Relaxed point defects in TaZn2Cu3O6 (C2/m)

Each is one defect in a periodic cell, named by the atoms that it adds and removes. Nearby atoms may have rearranged, and its site needn't be the most stable one. Unless it was free, the lattice is the bulk crystal's, which may come from another functional.

O in place of one Zn atom (Cu24O49Ta8Zn15, charge -3, atomic moments summing to 1 μB), loosely relaxed in r2SCAN:
96
Lattice="10.709 0 -0.0002 -1.7891 9.2521 5.7826 -1.7891 -9.2521 5.7826" pbc="T T T"
O 4.527 -1.505 1.047
O 9.86 -1.528 1.04
O 7.048 -0.017 1.049
O 1.727 0.003 1.087
O 4.537 1.422 1.095
O 9.907 1.263 1.234
Cu 4.576 -1.568 2.869
Cu 9.802 -1.551 2.873
Cu 7.118 -0.136 2.89
Cu 1.754 0.066 2.913
Cu 4.415 1.547 2.912
Cu 7.113 3.284 2.87
Cu 4.474 4.589 2.942
Cu 1.802 -3.193 2.994
Cu 7.148 -2.785 2.973
Cu -0.733 1.433 3.023
Cu 1.805 2.954 2.972
O 7.153 -4.656 3.516
O -0.769 4.622 4.649
O 4.522 -4.628 4.701
O -0.652 -4.512 4.657
O -0.945 -1.466 4.72
O 4.366 -1.436 4.667
O 1.863 0.007 4.742
O 7.318 0.078 4.697
O 4.425 1.501 4.74
O 7.088 3.184 4.712
O 7.065 6.018 4.69
O 1.722 6.086 4.743
O 6.818 -6.553 4.812
O 1.753 -6.114 4.785
O 1.805 -3.149 4.84
O -0.844 1.496 4.834
O 1.725 3.122 4.785
O 4.553 4.611 4.783
O -0.878 7.704 4.839
O 7.077 -2.773 4.866
Ta 6.429 -4.714 5.391
Zn 8.918 -3.156 5.724
Ta 3.574 -0.055 5.711
Zn 6.269 1.551 5.712
Zn 8.923 3.088 5.724
Zn 6.284 7.698 5.73
Ta 8.919 -9.169 5.752
Zn 0.844 -7.706 5.784
Zn 3.603 -6.107 5.829
Zn 3.593 -3.168 5.84
Zn 0.901 -1.591 5.779
Ta -1.791 -0.02 5.792
Zn 3.575 3.079 5.835
Ta 0.865 4.621 5.779
Zn 3.561 6.173 5.792
Zn 8.911 6.176 5.785
Ta 0.789 -4.707 5.882
Zn 0.915 1.533 5.939
Ta 6.229 4.629 5.879
Zn 0.881 7.697 5.92
Zn 6.25 -1.608 6.202
Zn 6.297 -7.678 6.273
O 7.82 -4.547 6.74
O 5.365 -6.019 6.826
O 5.346 -3.252 6.792
O 5.299 0.019 6.821
O 2.77 1.482 6.833
O 8.102 1.503 6.824
O 2.599 4.629 6.823
O 7.99 4.615 6.813
O 2.56 -4.624 6.904
O -0.012 -3.156 6.878
O 2.781 -1.406 6.892
O -0.034 -0.06 6.854
O 5.468 3.107 6.883
O 0.042 3.186 6.894
O 0.07 6.022 6.93
O 5.452 6.12 6.886
O 0.147 -6.137 6.958
O 8.152 -1.357 6.989
Cu 7.92 -4.573 8.576
Cu 5.335 -3.293 8.627
Cu -2.636 1.555 8.646
Cu -2.548 4.67 8.638
Cu -0.064 -3.035 8.702
Cu 2.674 -1.508 8.707
Cu -0.019 -0.128 8.689
Cu 5.33 0.096 8.664
Cu 2.747 1.55 8.651
Cu -0.016 3.182 8.729
Cu 2.559 4.63 8.661
Cu -2.542 -1.559 8.801
Cu 5.314 2.741 8.75
O -2.661 1.344 10.44
O 2.456 1.44 10.434
O 2.647 -1.502 10.534
O 0.051 -0.062 10.524
O 5.51 -0.113 10.468
Ta 1.761 0.046 11.509

O in place of one Ta atom (Cu24O49Ta7Zn16, charge -1), loosely relaxed in r2SCAN:
96
Lattice="10.709 0 -0.0002 -1.7891 9.2521 5.7826 -1.7891 -9.2521 5.7826" pbc="T T T"
O 0.007 -0.011 0.009
O 4.469 -1.478 1.017
O 9.891 -1.458 0.988
O 1.688 -0.038 1.05
O 4.457 1.454 1.049
O 7.007 0 1.091
O 9.539 2.005 1.27
Cu 4.435 -1.537 2.848
Cu -0.779 -1.374 2.793
Cu -0.895 -4.624 2.89
Cu 1.778 -3.124 2.919
Cu 7.069 -3.094 2.859
Cu 1.684 -0.044 2.852
Cu 7.113 0.012 2.905
Cu 4.426 1.513 2.881
Cu 1.788 3.079 2.942
Cu 7.175 3.133 2.923
Cu -0.894 4.622 2.89
Cu 9.635 1.828 3.008
O -0.937 -1.413 4.634
O 1.708 -6.117 4.741
O 7.043 -6.034 4.67
O -0.832 -4.668 4.719
O 4.523 -4.615 4.717
O 1.717 -3.163 4.745
O 7.032 -3.143 4.681
O 4.386 -1.441 4.677
O 1.873 -0.001 4.698
O 7.211 0.022 4.729
O 4.41 1.468 4.716
O -0.769 4.472 4.719
O 4.589 4.619 4.713
O 1.865 5.982 4.678
O 7.098 6.063 4.654
O -0.953 1.502 4.794
O 1.775 3.096 4.77
O 7.127 3.138 4.763
Zn 8.897 -3.088 5.626
Ta 0.88 4.676 5.748
Zn 8.938 6.344 5.718
Zn 0.754 7.797 5.73
Zn 0.774 -7.809 5.786
Zn 6.384 -7.803 5.83
Zn 8.907 -6.357 5.817
Zn 3.546 -6.173 5.78
Ta 0.848 -4.669 5.804
Ta 6.256 -4.678 5.815
Zn 3.559 -3.101 5.757
Zn 0.878 -1.55 5.76
Zn 6.223 -1.55 5.756
Ta 3.564 -0.002 5.779
Ta 8.919 0.002 5.774
Zn 0.908 1.55 5.806
Zn 6.248 1.551 5.8
Zn 3.573 3.099 5.794
Ta 6.283 4.669 5.76
Zn 3.586 6.174 5.781
Zn 6.36 7.806 5.771
Zn -1.765 3.087 5.935
O 2.543 -4.617 6.849
O 7.899 -4.469 6.845
O 0.006 -3.136 6.798
O 5.354 -3.098 6.788
O 2.719 -1.467 6.842
O 8.086 -1.498 6.76
O -0.084 -0.021 6.827
O 5.411 3.165 6.815
O 2.61 4.614 6.844
O 7.96 4.666 6.845
O 5.427 6.123 6.818
O 0.034 -6.066 6.904
O 5.27 -5.988 6.882
O 5.258 0.002 6.859
O 2.744 1.44 6.88
O 8.066 1.414 6.918
O 0.1 3.144 6.88
O 0.089 6.034 6.888
Cu -2.495 -1.822 8.547
Cu -0.038 -3.132 8.637
Cu 5.34 -3.076 8.615
Cu 5.345 3.12 8.64
Cu 2.672 -4.623 8.672
Cu 2.697 -1.512 8.676
Cu 0.02 -0.014 8.652
Cu 5.439 0.044 8.707
Cu 2.694 1.533 8.709
Cu 0.067 3.099 8.702
Cu 2.674 4.626 8.672
Cu 7.916 1.377 8.759
O -2.396 -2.003 10.284
O 2.672 -1.455 10.508
O 0.124 -0.001 10.467
O 5.433 0.033 10.508
O 2.655 1.479 10.539
O -2.743 1.454 10.562
Ta 1.778 0 11.56

O in place of one Ta atom (Cu24O49Ta7Zn16, charge -3), loosely relaxed in r2SCAN:
96
Lattice="10.709 0 -0.0002 -1.7891 9.2521 5.7826 -1.7891 -9.2521 5.7826" pbc="T T T"
Ta 5.432 -0.017 0.014
O 0.405 0.028 0.475
O 4.372 -1.45 0.997
O 4.415 1.428 1.034
O 6.992 -0.032 1.132
O 1.669 0.127 1.056
O 9.707 1.597 1.202
Cu 4.329 -1.521 2.839
Cu 1.821 -3.118 2.915
Cu 7.041 -3.104 2.938
Cu 9.51 -1.848 2.889
Cu 1.749 0.012 2.882
Cu 7.145 -0.042 2.941
Cu 4.31 1.457 2.857
Cu 7.152 3.154 2.91
Cu 9.806 4.624 2.895
Cu 9.634 1.666 2.954
Cu 1.874 3.186 2.951
O -0.436 -6.82 4.633
O -0.82 -4.254 4.647
O 7.024 6.021 4.621
O 2.032 -6.011 4.684
O 7.136 -6.05 4.667
O 4.611 -4.624 4.7
O 1.759 -3.175 4.734
O 4.364 -1.471 4.682
O -0.988 -1.354 4.656
O 1.847 -0.034 4.711
O 4.349 1.447 4.683
O 7.048 3.194 4.73
O -0.797 4.643 4.725
O 4.608 4.624 4.715
O 1.765 5.985 4.675
O 7.101 -3.101 4.771
O 7.207 0.032 4.768
O -0.972 1.495 4.764
O 1.751 3.122 4.762
Zn 0.901 -7.793 5.624
Ta 0.774 -4.81 5.557
Zn 8.878 3.072 5.648
Zn 0.932 7.689 5.565
Zn 6.514 7.88 5.621
Zn 6.371 -7.755 5.741
Ta 6.285 -4.651 5.722
Zn 0.867 -1.627 5.735
Zn 0.905 1.519 5.743
Zn 6.234 1.623 5.733
Zn 3.631 3.133 5.718
Zn 3.536 6.123 5.673
Zn 3.509 -3.147 5.809
Zn 6.206 -1.535 5.76
Ta -1.803 -0.01 5.849
Ta 3.552 -0.014 5.798
Ta 0.847 4.604 5.848
Zn -1.728 6.382 5.782
Zn -1.79 -6.403 5.946
Zn -1.763 -3.071 5.924
Zn 3.591 -6.154 5.958
Ta 6.313 4.837 5.977
O 5.422 -6.086 6.848
O 7.957 -4.66 6.842
O 2.532 -4.63 6.827
O 0.098 -3.185 6.794
O 5.376 -3.158 6.788
O -0.054 -0.038 6.805
O 5.275 0.009 6.778
O 0.044 3.092 6.824
O 5.4 3.155 6.791
O 7.973 4.347 6.85
O 0.084 -5.97 6.934
O 2.733 -1.469 6.855
O 8.079 -1.498 6.882
O 2.728 1.447 6.857
O 8.076 1.385 6.937
O 2.543 4.58 6.852
O 5.074 5.954 6.921
O 0.059 6.072 6.877
O 7.516 6.901 6.938
Cu 0.095 -3.208 8.619
Cu 5.279 -3.19 8.599
Cu 0.1 0.017 8.623
Cu 5.222 0.058 8.612
Cu 5.414 3.11 8.621
Cu 7.98 4.655 8.648
Cu 2.669 -4.617 8.663
Cu -2.649 -1.595 8.713
Cu 2.677 -1.544 8.687
Cu 2.654 1.524 8.7
Cu -2.492 1.935 8.689
Cu 0.153 3.059 8.653
Cu 2.67 4.58 8.669
O 0.122 0.001 10.444
O 5.234 0.103 10.383
O -2.569 -1.61 10.478
O 2.617 -1.489 10.522
O 2.597 1.475 10.545

O in place of one Ta atom (Cu24O49Ta7Zn16, charge -5), loosely relaxed in r2SCAN:
96
Lattice="10.709 0 -0.0002 -1.7891 9.2521 5.7826 -1.7891 -9.2521 5.7826" pbc="T T T"
O 4.593 -1.48 1.038
O 1.734 -0.156 1.025
O 4.519 1.437 1.043
O 9.57 -1.634 1.191
O 6.928 -0.007 1.179
O 9.712 1.693 1.19
Cu 9.753 -4.508 2.869
Cu 7.17 -3.103 2.88
Cu 4.499 -1.521 2.87
Cu 1.666 -0.105 2.852
Cu 4.475 1.493 2.874
Cu 7.151 3.117 2.884
Cu 9.745 4.527 2.875
Cu 1.841 -3.18 2.998
Cu 9.651 -1.551 2.966
Cu 7.053 -0.06 3.006
Cu 9.788 1.602 2.966
Cu 1.82 3.194 2.985
O 7.177 -6.099 4.637
O 2.125 -5.926 4.637
O 6.967 6.074 4.592
O -0.182 -6.881 4.66
O 4.622 -4.6 4.668
O -0.842 -4.339 4.664
O 7.097 -3.076 4.715
O 4.345 -1.482 4.689
O 1.76 -0.019 4.692
O 4.342 1.443 4.69
O 7.061 3.048 4.716
O -0.884 4.315 4.661
O 4.551 4.555 4.696
O 2.005 6.003 4.694
O -0.403 7.001 4.714
O 1.711 -3.186 4.803
O -0.988 -1.438 4.791
O 7.17 -0.022 4.846
O -0.99 1.4 4.782
O 1.695 3.175 4.79
Zn 8.815 -7.102 5.404
Ta 0.757 -4.91 5.568
Ta 6.345 -4.654 5.632
Ta 0.686 4.85 5.603
Ta 3.457 -0.02 5.664
Ta 6.323 4.637 5.657
Zn 3.494 -3.177 5.809
Zn 0.837 -1.675 5.849
Zn 0.845 1.627 5.817
Zn 3.48 3.133 5.817
Zn 6.282 7.65 5.826
Zn -1.542 8.109 5.844
Zn 3.598 -6.11 5.937
Zn -1.763 -3.105 5.941
Zn 6.185 -1.565 5.898
Ta -1.808 -0.016 5.86
Zn 6.175 1.536 5.881
Zn -1.814 3.079 5.915
Zn 3.595 6.046 5.918
Zn 1.041 7.69 5.864
Zn 0.832 -7.853 6.074
Zn 6.236 -7.782 6.127
O 5.318 -3.168 6.749
O 5.387 -6.029 6.824
O 2.514 -4.638 6.833
O 0.057 -3.281 6.829
O 2.693 -1.454 6.837
O 5.173 -0.017 6.799
O 2.685 1.41 6.844
O 5.297 3.116 6.772
O 0.031 3.213 6.801
O 2.493 4.595 6.823
O 5.37 5.993 6.831
O 7.787 -4.494 6.879
O -0.076 -0.023 6.871
O 7.775 4.473 6.88
O 0.206 -6.081 6.98
O 8.072 -1.48 6.954
O 8.076 1.446 6.951
O 0.188 6.01 6.999
Cu 0.147 -3.26 8.648
Cu 5.226 -3.147 8.567
Cu 4.964 0.021 8.614
Cu 5.258 3.126 8.593
Cu 0.22 3.221 8.611
Cu 2.623 4.582 8.637
Cu 2.593 -4.638 8.656
Cu -2.374 -1.9 8.734
Cu 2.745 -1.545 8.67
Cu 0.02 0.013 8.69
Cu 2.737 1.537 8.685
Cu -2.218 1.922 8.686
O 5.172 0.082 10.439
O 6.685 0.253 10.35
O 2.725 -1.471 10.513
O 0.132 0.008 10.508
O 2.723 1.476 10.538
Ta 1.839 0.005 11.455

Cu in place of one O atom (Cu25O47Ta8Zn16, charge +1), loosely relaxed in r2SCAN:
96
Lattice="10.709 0 -0.0002 -1.7891 9.2521 5.7826 -1.7891 -9.2521 5.7826" pbc="T T T"
O 9.869 -1.486 1.042
Zn 2.491 -1.263 0.994
O 7.064 -0.044 1.019
O 9.871 1.476 1.043
O 4.504 -1.488 1.071
O 4.5 1.422 1.058
Cu 2.44 1.166 1.31
Cu 1.295 -0.149 2.815
Cu -0.859 -4.668 2.922
Cu 4.447 -4.627 2.905
Cu 1.726 -3.178 2.932
Cu 7.053 -3.065 2.933
Cu 4.616 -1.575 2.919
Cu 9.813 -1.556 2.864
Cu 7.063 -0.104 2.856
Cu -0.82 1.488 2.873
Cu 4.537 1.549 2.897
Cu 1.753 3.094 2.939
Cu 7.069 3.129 2.938
Cu 4.512 4.572 2.919
O 1.872 -0.029 4.647
O 1.803 5.995 4.648
O 1.776 -6.026 4.662
O 4.546 -4.635 4.737
O -0.987 -1.53 4.685
O 4.439 -1.495 4.739
O 7.218 -0.061 4.681
O -0.955 1.449 4.695
O 4.409 1.473 4.718
O -0.817 4.666 4.724
O 7.055 -6.116 4.766
O -0.78 -4.696 4.752
O 1.721 -3.193 4.762
O 7.054 -3.153 4.769
O 1.719 3.118 4.764
O 7.08 3.15 4.769
O 4.57 4.599 4.753
O 7.086 6.092 4.776
Zn 0.874 -1.56 5.702
Ta 3.508 -0.022 5.709
Ta 8.879 -0.015 5.721
Ta 0.926 4.699 5.723
Zn 3.558 6.156 5.748
Zn 3.562 -6.192 5.78
Zn 8.903 -6.166 5.812
Ta 6.22 -4.636 5.82
Zn 3.56 -3.097 5.782
Zn 8.895 -3.098 5.76
Zn 6.209 1.517 5.754
Zn 0.869 1.556 5.834
Zn -1.775 3.089 5.772
Zn 3.55 3.071 5.801
Zn -1.777 6.152 5.753
Zn 6.192 7.664 5.774
Zn 6.205 -7.708 5.853
Ta 0.872 -4.65 5.887
Zn 6.233 -1.55 5.911
Ta 6.233 4.603 5.868
O -0.071 -0.043 6.729
O 7.942 -4.625 6.849
O 0.019 -3.155 6.822
O 2.724 -1.478 6.827
O 5.25 0.004 6.814
O 2.733 1.433 6.845
O 8.052 1.439 6.799
O 0.015 3.179 6.793
O 0.058 -6.152 6.882
O 5.371 -6.093 6.891
O 2.587 -4.68 6.865
O 5.372 -3.187 6.894
O 8.121 -1.453 6.894
O 5.38 3.141 6.894
O 2.556 4.635 6.862
O 7.942 4.626 6.879
O 0.043 6.108 6.874
O 5.364 6.073 6.888
Cu 0.086 -0.245 8.526
Cu 0.015 -3.028 8.64
Cu 5.311 0.054 8.643
Cu 7.783 1.506 8.604
Cu 0.059 3.313 8.604
Cu -2.681 -4.592 8.679
Cu 5.285 -3.158 8.723
Cu 2.668 -1.561 8.657
Cu -2.474 -1.497 8.745
Cu 2.74 1.511 8.682
Cu 5.305 3.018 8.72
Zn -0.894 1.52 10.209
O 0.216 -0.035 10.331
O 2.623 -1.504 10.496
O 5.444 -0.014 10.484
O -2.807 1.478 10.463
O 2.637 1.468 10.522
O -2.62 -1.363 10.59
Ta 1.742 -0.024 11.537
Ta 7.059 -0.04 11.522

Cu in place of one O atom (Cu25O47Ta8Zn16, charge +3), relaxed in r2SCAN:
96
Lattice="10.709 0 -0.0002 -1.7891 9.2521 5.7826 -1.7891 -9.2521 5.7826" pbc="T T T"
Ta -0.01 -0.063 0.046
O 4.537 -1.292 1.035
O 6.931 0.072 1.028
O 9.893 -1.522 1.102
O 1.686 -0.14 1.119
O 9.936 1.456 1.092
Cu 2.704 1.467 1.536
Cu 4.484 -4.621 2.894
Cu 7.17 -3.169 2.87
Cu 1.781 -3.062 2.886
Cu -0.813 -1.624 2.931
Cu 4.479 -1.309 2.869
Cu 6.963 0.154 2.865
Cu -0.856 1.523 2.913
Cu 4.755 1.92 2.949
Cu 7.073 3.047 2.866
Cu 1.92 3.293 2.947
Cu 4.528 4.491 2.875
Cu 1.725 -0.263 2.97
O 1.838 -6.012 4.688
O 4.603 -4.558 4.713
O 7.128 -3.178 4.701
O 1.755 -3.149 4.719
O -0.92 -1.517 4.747
O 4.459 -1.418 4.703
O 7.23 0.006 4.678
O -0.927 1.472 4.733
O 7.091 3.128 4.698
O -0.778 4.621 4.707
O 4.59 4.561 4.711
O 7.138 6.053 4.738
O 7.083 -6.14 4.762
O -0.744 -4.702 4.753
O 1.888 -0.002 4.767
O 4.434 1.465 4.761
O 1.8 3.167 4.759
O 1.815 6.138 4.765
Zn 3.636 -6.051 5.723
Zn 3.624 -3.041 5.728
Ta 8.912 -0.019 5.734
Zn -1.755 -6.18 5.842
Ta 6.297 -4.601 5.777
Ta 0.911 -4.536 5.81
Zn -1.781 -3.086 5.79
Zn 0.914 -1.502 5.818
Zn 6.252 -1.537 5.773
Ta 3.602 0.033 5.807
Zn 0.904 1.538 5.783
Zn 6.254 1.513 5.839
Zn -1.776 3.051 5.802
Ta 0.895 4.626 5.751
Ta 6.285 4.571 5.772
Zn 3.597 6.043 5.839
Zn -1.763 6.126 5.777
Zn 0.904 7.694 5.801
Zn 6.273 -7.702 5.853
Zn 3.588 3.069 5.87
Zn 6.329 7.624 5.873
O 5.4 -6.111 6.831
O 2.645 -4.669 6.826
O 7.996 -4.632 6.837
O 2.752 -1.521 6.798
O 8.07 -1.461 6.83
O -0.102 0.003 6.829
O 8.062 1.441 6.826
O 0.069 3.17 6.818
O 0.061 6.086 6.84
O 5.389 6.089 6.817
O 0.166 -6.071 6.887
O 5.45 -3.177 6.863
O 0.069 -3.141 6.884
O 5.264 -0.029 6.905
O 2.719 1.439 6.908
O 5.425 3.152 6.881
O 2.586 4.616 6.863
O 7.953 4.58 6.858
Cu 2.77 -1.577 8.607
Cu 0.117 -0.087 8.631
Cu 7.78 1.495 8.627
Cu 0.163 3.285 8.632
Cu -2.623 -4.606 8.665
Cu 0.011 -3.088 8.715
Cu 5.402 -3.08 8.691
Cu 7.987 -1.54 8.66
Cu 5.362 -0.076 8.742
Cu 2.516 1.545 8.731
Cu 5.378 3.084 8.713
Cu -2.676 4.567 8.697
Zn -0.942 1.623 10.271
O 2.741 -1.635 10.433
O -2.721 -1.447 10.494
O 0.094 -0.007 10.495
O -2.84 1.457 10.478
O 5.386 -0.05 10.597
O 2.436 1.535 10.591
Ta 1.912 -0.207 11.308

Cu in place of one O atom (Cu25O47Ta8Zn16, charge -1), loosely relaxed in r2SCAN:
96
Lattice="10.709 0 -0.0002 -1.7891 9.2521 5.7826 -1.7891 -9.2521 5.7826" pbc="T T T"
Ta 5.438 -0.023 0.071
Ta 0.138 0.036 0.356
O 9.857 -1.566 1.04
O 9.801 1.593 1.021
O 4.546 -1.509 1.056
O 7.122 -0.022 1.065
O 4.535 1.401 1.11
Cu 2.512 0.825 1.366
Cu -0.846 -4.576 2.885
Cu 1.723 -3.131 2.906
Cu 7.128 -3.067 2.916
Cu 9.812 -1.566 2.872
Cu 4.518 -1.518 2.897
Cu 7.103 -0.045 2.895
Cu -0.858 1.521 2.877
Cu 4.471 1.502 2.943
Cu 1.67 2.696 2.926
Cu 7.131 3.086 2.907
Cu 1.1 -0.048 2.957
O 1.707 -6.117 4.702
O 7.041 -6.033 4.677
O -0.788 -4.636 4.721
O 4.528 -4.646 4.697
O 1.705 -3.19 4.743
O -1.031 -1.5 4.702
O 4.384 -1.449 4.721
O 7.173 -0.027 4.728
O -0.995 1.463 4.723
O 1.711 3.135 4.742
O 7.086 3.132 4.739
O -0.807 4.646 4.699
O 4.566 4.63 4.713
O 7.106 6.04 4.687
O 1.719 6.138 4.71
O 7.053 -3.131 4.751
O 1.857 -0.031 4.776
O 4.387 1.457 4.766
Zn 6.316 -7.744 5.646
Zn 8.885 -6.137 5.715
Zn 3.518 -3.101 5.705
Zn 0.867 -1.585 5.713
Ta 0.909 4.677 5.726
Zn -1.762 6.189 5.702
Zn 6.338 7.726 5.689
Zn 3.543 -6.204 5.778
Ta 6.195 -4.638 5.8
Zn 8.879 -3.079 5.795
Zn 6.201 -1.54 5.834
Ta 3.508 -0.026 5.823
Ta 8.873 -0.008 5.762
Zn 6.204 1.525 5.796
Zn 0.868 1.553 5.835
Zn -1.79 3.085 5.788
Zn 3.561 3.082 5.77
Ta 6.259 4.631 5.807
Zn 3.59 6.16 5.752
Ta 0.834 -4.696 5.895
Zn 0.839 7.879 5.981
O 2.593 -4.679 6.827
O 7.919 -4.611 6.823
O 5.33 -3.151 6.817
O 0.025 -3.141 6.84
O -0.099 -0.034 6.762
O 8.041 1.456 6.832
O 5.386 3.147 6.823
O 0.022 3.192 6.82
O 2.594 4.627 6.809
O 7.957 4.628 6.836
O -0.001 -6.052 6.921
O 5.387 -6.081 6.859
O 2.726 -1.509 6.88
O 8.066 -1.443 6.904
O 5.229 -0.016 6.895
O 2.71 1.478 6.88
O 0.076 6.092 6.855
O 5.428 6.068 6.867
Cu 0.175 -0.189 8.542
Cu 5.304 -3.119 8.646
Cu 7.756 1.45 8.64
Cu 5.319 3.101 8.643
Cu 0.008 3.239 8.646
Cu 2.665 4.592 8.645
Cu 2.747 -4.622 8.66
Cu 7.976 -4.638 8.656
Cu -0.009 -2.979 8.669
Cu 2.718 -1.605 8.708
Cu 5.481 -0.014 8.738
Cu 2.7 1.562 8.711
Cu 7.993 -1.399 8.758
O 0.374 -0.079 10.328
O 2.718 -1.507 10.544
O -2.896 1.506 10.468
O -2.694 -1.379 10.608
O 5.546 -0.015 10.583
Zn -0.969 1.358 10.584
O 2.667 1.487 10.552

Cu in place of one O atom (Cu25O47Ta8Zn16, charge -3), loosely relaxed in r2SCAN:
96
Lattice="10.709 0 -0.0002 -1.7891 9.2521 5.7826 -1.7891 -9.2521 5.7826" pbc="T T T"
Ta 0.042 -0.026 0.1
Ta 5.254 0.166 0.415
O 9.743 -1.505 1.009
O 9.896 1.493 1.047
O 4.478 -1.592 1.06
O 7.148 0.004 1.071
O 1.503 -0.263 1.243
Cu 4.102 2.131 1.675
Cu 2.607 0.397 2.712
Cu 6.33 2.633 2.678
Cu 1.853 -3.146 2.849
Cu 9.611 -1.506 2.834
Cu 4.402 -4.555 2.94
Cu 7.118 -3.129 2.866
Cu 4.414 -1.613 2.907
Cu 7.221 0.042 2.912
Cu 9.778 1.508 2.873
Cu 1.918 3.036 2.867
Cu 4.391 4.434 2.886
Cu 4.91 0.81 3.237
O 1.631 -5.91 4.558
O -0.873 -4.571 4.64
O 7.031 3.173 4.598
O 1.732 6.077 4.611
O 7.132 -6.081 4.735
O 1.731 -3.054 4.677
O 7.043 -3.125 4.706
O -1.004 -1.386 4.66
O 1.833 0.043 4.664
O -0.973 1.493 4.703
O 1.785 3.135 4.708
O 4.485 4.609 4.733
O -0.8 4.674 4.662
O 7.081 6.127 4.69
O 4.504 -4.731 4.8
O 4.357 -1.595 4.76
O 7.206 0.021 4.763
O 4.495 1.543 4.998
Zn 1.036 -7.717 5.576
Zn 3.483 -6.279 5.591
Ta 3.521 0.005 5.637
Zn 8.89 3.116 5.64
Ta 6.247 4.599 5.623
Zn 6.26 -7.741 5.682
Ta 0.826 -4.53 5.713
Zn 8.869 -3.032 5.67
Zn 0.888 -1.474 5.718
Ta 0.931 4.634 5.666
Zn 3.613 6.233 5.727
Zn 6.165 7.733 5.709
Zn -1.783 -6.142 5.784
Zn 6.22 -1.556 5.774
Ta 8.911 0.023 5.794
Zn 0.896 1.553 5.8
Zn -1.793 6.174 5.826
Zn 0.899 7.709 5.77
Ta 6.223 -4.677 5.879
Zn 3.525 -3.073 5.913
Zn 6.235 1.521 6.04
Zn 3.578 3.089 6.006
O -0.047 -2.983 6.717
O 0.01 3.169 6.717
O 7.988 -4.494 6.802
O 7.947 4.611 6.752
O 5.411 6.046 6.817
O 0.065 6.058 6.796
O -0.068 -5.83 6.862
O 2.386 -4.404 6.884
O 5.373 -3.165 6.852
O 2.701 -1.362 6.888
O 8.054 -1.403 6.861
O 5.239 -0.108 6.851
O -0.122 0.034 6.859
O 2.679 1.451 6.879
O 8.083 1.522 6.871
O 5.464 3.228 6.894
O 2.535 4.646 6.864
O 5.727 -6.075 6.993
Cu -0.119 3.256 8.528
Cu -2.599 -4.447 8.623
Cu -0.07 -2.956 8.563
Cu 7.988 4.629 8.59
Cu 5.387 -2.996 8.664
Cu 7.996 -1.562 8.684
Cu 0.15 -0.108 8.694
Cu 5.326 -0.119 8.673
Cu 2.621 1.331 8.716
Cu -2.612 1.568 8.723
Cu 5.458 3.244 8.708
Cu 2.588 -1.326 8.755
O -2.722 -1.476 10.513
O 0.144 -0.079 10.541
O 5.488 0.014 10.486
O 2.563 -1.358 10.612
O 2.627 1.393 10.557
O -2.607 1.45 10.58

Cu in place of one O atom (Cu25O47Ta8Zn16, charge -2, atomic moments summing to 0.8 μB), loosely relaxed in r2SCAN:
96
Lattice="10.709 0 -0.0002 -1.7891 9.2521 5.7826 -1.7891 -9.2521 5.7826" pbc="T T T"
Ta 5.357 -0.032 0.04
Ta 0.206 0.034 0.281
O 9.821 -1.569 1.02
O 7.085 -0.046 1.038
O 9.788 1.579 1.004
O 4.521 -1.523 1.083
O 4.57 1.414 1.12
Zn 2.488 -1.318 1.187
Cu 2.462 1.078 1.365
Cu 9.797 -1.553 2.839
Cu -0.781 1.484 2.842
Cu -0.834 -4.596 2.874
Cu 1.723 -3.245 2.918
Cu 7.089 -3.037 2.928
Cu 4.62 -1.58 2.935
Cu 1.183 -0.113 2.905
Cu 7.068 -0.104 2.865
Cu 4.487 1.546 2.941
Cu 7.089 3.125 2.91
Cu 4.533 4.586 2.872
Cu 1.609 2.753 2.955
O 1.823 5.96 4.595
O 1.664 -6.148 4.686
O 7.018 -6.033 4.671
O -0.808 -4.629 4.707
O 4.513 -4.639 4.703
O 1.745 -3.18 4.749
O -1.027 -1.5 4.664
O 4.42 -1.462 4.749
O 7.168 -0.042 4.694
O -0.993 1.461 4.675
O 7.087 3.137 4.74
O 4.575 4.607 4.711
O -0.818 4.671 4.687
O 7.092 6.046 4.698
O 7.052 -3.117 4.763
O 1.884 -0.041 4.763
O 4.388 1.456 4.758
O 1.711 3.059 4.791
Zn 6.301 -7.776 5.698
Zn 8.888 -6.15 5.741
Zn 0.865 -1.574 5.656
Ta 8.87 0.006 5.697
Ta 0.93 4.677 5.669
Zn -1.741 6.244 5.677
Zn 3.577 6.158 5.73
Zn 6.333 7.759 5.677
Zn 3.537 -6.213 5.757
Ta 0.842 -4.695 5.834
Ta 6.201 -4.651 5.781
Zn 3.533 -3.102 5.76
Zn 8.892 -3.072 5.793
Ta 3.521 -0.036 5.814
Zn 6.207 1.533 5.759
Zn -1.779 3.101 5.761
Zn 3.562 3.075 5.786
Ta 6.258 4.647 5.83
Zn 6.226 -1.541 5.894
Zn 0.884 1.542 5.888
O -0.101 -0.036 6.715
O 2.583 -4.702 6.819
O 7.917 -4.605 6.814
O 5.337 -3.159 6.831
O 0.043 -3.089 6.768
O 8.052 1.456 6.781
O 5.384 3.137 6.821
O 0.008 3.161 6.798
O 2.579 4.634 6.822
O 7.956 4.626 6.831
O 5.383 -6.058 6.868
O 2.755 -1.503 6.895
O 8.092 -1.427 6.887
O 5.262 0 6.882
O 2.748 1.455 6.904
O 0.057 6.001 6.854
O 5.396 6.043 6.887
O -0.052 -5.897 6.977
Cu 0.159 -0.188 8.495
Cu 7.978 -4.619 8.644
Cu 0.072 -2.996 8.592
Cu 7.721 1.511 8.574
Cu 5.328 3.041 8.642
Cu -0.039 3.219 8.624
Cu 5.299 -3.148 8.657
Cu 2.7 -1.611 8.718
Cu -2.686 -1.388 8.738
Cu 5.482 0.024 8.729
Cu 2.755 1.54 8.732
Cu 2.635 4.624 8.655
O 0.421 -0.021 10.257
O -2.947 1.572 10.382
O 2.704 -1.526 10.554
O -2.707 -1.326 10.566
O 5.564 0.003 10.568
Zn -1.034 1.277 10.609
O 2.689 1.492 10.57
